Relaxed structures: C2/c Nb2O5(100) on Cm ScAl3N4(010) [wurtzite (11-20)]

2 cells of Nb2O5(100) on 1 of ScAl3N4(010), with [001] along [001]; the film is strained by +3.9% and +0.9% in the plane and −1.6% along its normal. The learned potential PET-MAD placed the film on the substrate, for up to three pairs of terminations. DFT then relaxed up to 6 Å on each side of the interface, with the rest of the substrate held and the rest of the film rigid, and the same atoms of each slab alone.

The interface (36 Al, 48 N, 24 Nb, 60 O and 12 Sc atoms), relaxed in r2SCAN+rVV10:
180
Lattice="5.592 0 0 0.0003 10.1111 0 0 0 50.4" pbc="T T F"
Sc 2.716 4.989 7.081
N 4.553 9.406 7.162
N 2.858 1.934 7.448
N 4.642 4.471 7.365
N 2.779 6.927 7.442
Al 3.014 0.13 7.532
Al 4.407 7.66 7.566
Al 4.484 2.709 7.659
N 1.727 4.414 8.776
Sc 0.026 10.06 8.758
Al 1.829 2.548 8.902
Al 5.574 5.096 8.855
N 0.002 7.06 8.91
Al 1.869 7.601 8.898
N 2.005 9.515 8.896
N 0.006 2.033 8.953
Sc 2.772 5.04 10.434
N 4.581 9.48 10.434
Al 2.841 0.035 10.502
N 2.82 2.008 10.507
Al 4.686 2.615 10.544
N 4.776 4.523 10.499
N 2.784 7.117 10.522
Al 4.636 7.603 10.527
N 0.002 2.079 12.088
Al 1.863 2.544 12.088
N 1.758 4.414 12.088
Al 0.037 5.108 12.088
N 0.039 7.068 12.088
Al 1.907 7.681 12.088
N 1.998 9.583 12.088
Sc 0.002 10.11 12.088
Al 2.833 0.052 13.689
N 2.835 2.012 13.689
Al 4.702 2.625 13.689
N 4.794 4.527 13.689
Sc 2.797 5.054 13.689
N 2.798 7.134 13.689
Al 4.659 7.6 13.689
N 4.554 9.47 13.689
N 0.002 2.079 15.289
Al 1.863 2.544 15.289
N 1.758 4.414 15.289
Al 0.037 5.108 15.289
N 0.039 7.068 15.289
Al 1.907 7.681 15.289
N 1.998 9.583 15.289
Sc 0.002 10.11 15.289
Al 2.833 0.052 16.89
N 2.835 2.012 16.89
Al 4.702 2.625 16.89
N 4.794 4.527 16.89
Sc 2.797 5.054 16.89
N 2.798 7.134 16.89
Al 4.659 7.6 16.89
N 4.554 9.47 16.89
N 0.002 2.079 18.491
Al 1.863 2.544 18.491
N 1.758 4.414 18.491
Al 0.037 5.108 18.491
N 0.039 7.068 18.491
Al 1.907 7.681 18.491
N 1.998 9.583 18.491
Sc 0.002 10.11 18.491
Al 2.837 0.054 20.093
N 2.818 2.02 20.101
Al 4.691 2.616 20.083
N 4.784 4.521 20.077
Sc 2.79 5.04 20.113
N 2.804 7.118 20.077
Al 4.656 7.61 20.073
N 4.569 9.486 20.111
N 5.561 2.056 21.679
Al 1.817 2.547 21.689
N 1.751 4.424 21.739
Al 0.021 5.114 21.667
N 0.037 7.08 21.653
Al 1.907 7.662 21.669
N 2.012 9.566 21.684
Sc 0.014 10.094 21.741
N 4.743 4.494 23.222
N 2.831 7.076 23.248
Al 4.643 7.637 23.232
Al 2.836 0.028 23.293
N 2.761 1.99 23.304
Al 4.619 2.596 23.26
Sc 2.775 5.014 23.383
N 4.581 9.507 23.386
N 0.084 7.073 24.674
N 5.474 2.097 24.818
Al 1.7 2.474 24.817
Al 5.535 5.162 24.765
Al 1.876 7.594 24.782
N 1.987 9.449 24.797
N 1.664 4.343 24.977
Sc 5.551 10.046 25.11
O 4.291 5.475 26.082
O 1.646 1.466 26.384
O 1.813 6.594 26.379
O 4.197 0.587 26.499
O 3.675 8.2 26.674
Nb 2.469 4.858 26.814
Nb 5.259 7.281 26.803
Nb 2.53 9.922 26.787
O 3.558 3.183 26.884
O 0.64 8.897 26.916
Nb 5.226 2.395 26.952
O 0.74 3.837 27.306
O 5.458 6.478 28.532
O 5.457 1.421 28.611
O 2.629 5.212 28.694
O 2.511 10.106 28.687
O 1.765 2.941 29.991
O 4.546 3.523 29.962
O 1.751 7.963 30.013
O 4.541 8.564 29.957
Nb 0.293 6.989 30.341
Nb 0.316 1.945 30.366
Nb 3.1 4.5 30.383
Nb 3.101 9.547 30.397
O 1.165 0.341 31.132
O 3.971 1.043 31.117
O 1.148 5.396 31.122
O 3.976 6.105 31.127
O 0.081 2.871 32.233
O 2.883 3.568 32.235
O 0.081 7.927 32.233
O 2.883 8.623 32.235
Nb 3.745 1.979 32.997
Nb 0.943 4.475 32.993
Nb 3.746 7.034 32.997
Nb 0.943 9.53 32.993
O 5.098 0.401 33.39
O 2.307 0.973 33.378
O 5.099 5.457 33.39
O 2.308 6.028 33.378
O 4.259 2.631 34.717
O 1.447 3.811 34.717
O 4.259 7.687 34.717
O 1.447 8.866 34.717
O 0.618 0.984 36.043
O 0.618 6.04 36.043
O 3.412 0.405 36.052
O 3.412 5.46 36.052
Nb 4.774 1.965 36.437
Nb 1.971 4.462 36.434
Nb 4.775 7.02 36.437
Nb 1.971 9.518 36.434
O 2.829 2.869 37.197
O 0.038 3.567 37.198
O 2.829 7.925 37.197
O 0.039 8.623 37.198
O 1.753 0.343 38.301
O 4.556 1.04 38.303
O 1.753 5.399 38.301
O 4.556 6.095 38.303
Nb 2.607 1.949 39.05
Nb 2.607 7.004 39.05
Nb 5.405 4.489 39.053
Nb 5.406 9.544 39.053
O 3.966 3.505 39.448
O 3.966 8.56 39.448
O 1.169 2.929 39.453
O 1.17 7.985 39.453
O 0.289 0.036 40.805
O 3.086 1.341 40.801
O 0.289 5.091 40.805
O 3.086 6.397 40.801
Nb 3.154 1.849 42.611
Nb 0.359 4.584 42.615
Nb 3.155 6.905 42.611
Nb 0.359 9.64 42.615
O 1.655 3.23 42.701
O 4.454 3.184 42.709
O 4.454 8.24 42.709
O 1.655 8.285 42.701
O 4.368 0.605 43.313
O 1.576 0.75 43.325
O 4.368 5.661 43.313
O 1.577 5.806 43.325

The strained slab of C2/c Nb2O5(100) alone (24 Nb and 60 O atoms), relaxed in r2SCAN+rVV10:
84
Lattice="5.592 0 0 0.0003 10.1111 0 0 0 30.24" pbc="T T F"
O 1.059 0.695 6.514
O 3.854 0.783 6.516
O 1.06 5.75 6.513
O 3.855 5.839 6.516
Nb 5.42 1.898 7.219
O 1.093 3.273 7.171
O 3.89 3.261 7.166
Nb 2.623 4.631 7.22
Nb 5.42 6.953 7.219
O 1.095 8.328 7.167
O 3.891 8.316 7.17
Nb 2.624 9.686 7.221
O 2.637 0.102 9.038
O 5.433 1.37 9.036
O 2.639 5.157 9.038
O 5.435 6.426 9.035
O 1.741 2.981 10.394
O 4.536 3.545 10.391
O 1.741 8.037 10.394
O 4.536 8.6 10.391
Nb 0.299 1.987 10.779
Nb 3.097 4.541 10.78
Nb 0.3 7.043 10.779
Nb 3.097 9.597 10.78
O 1.168 0.386 11.532
O 3.968 1.081 11.534
O 1.168 5.442 11.532
O 3.968 6.137 11.534
O 0.082 2.913 12.644
O 2.885 3.609 12.645
O 0.082 7.968 12.644
O 2.885 8.665 12.645
Nb 3.747 2.02 13.408
Nb 0.944 4.516 13.403
Nb 3.747 7.076 13.408
Nb 0.944 9.572 13.403
O 5.1 0.443 13.8
O 2.309 1.014 13.789
O 5.1 5.498 13.8
O 2.309 6.069 13.789
O 4.261 2.673 15.127
O 1.448 3.852 15.128
O 4.261 7.728 15.127
O 1.448 8.908 15.128
O 3.414 0.446 16.462
O 0.62 1.026 16.453
O 3.414 5.502 16.462
O 0.62 6.081 16.453
Nb 4.776 2.006 16.848
Nb 1.972 4.504 16.845
Nb 4.776 7.062 16.848
Nb 1.972 9.559 16.845
O 2.83 2.911 17.607
O 0.04 3.609 17.609
O 2.83 7.966 17.607
O 0.04 8.664 17.609
O 1.755 0.385 18.712
O 4.557 1.081 18.713
O 1.755 5.44 18.712
O 4.557 6.137 18.713
Nb 2.609 1.99 19.46
Nb 5.407 4.53 19.463
Nb 2.609 7.046 19.46
Nb 5.407 9.586 19.463
O 1.171 2.971 19.864
O 3.968 3.546 19.859
O 1.171 8.026 19.864
O 3.968 8.602 19.859
O 0.29 0.077 21.215
O 3.087 1.383 21.211
O 0.29 5.133 21.215
O 3.088 6.438 21.211
Nb 3.156 1.891 23.022
Nb 0.36 4.625 23.025
Nb 3.156 6.946 23.022
Nb 0.361 9.681 23.025
O 4.455 3.225 23.119
O 1.656 3.271 23.111
O 1.657 8.327 23.111
O 4.455 8.281 23.119
O 4.369 0.646 23.724
O 1.578 0.791 23.736
O 4.37 5.702 23.724
O 1.578 5.847 23.736
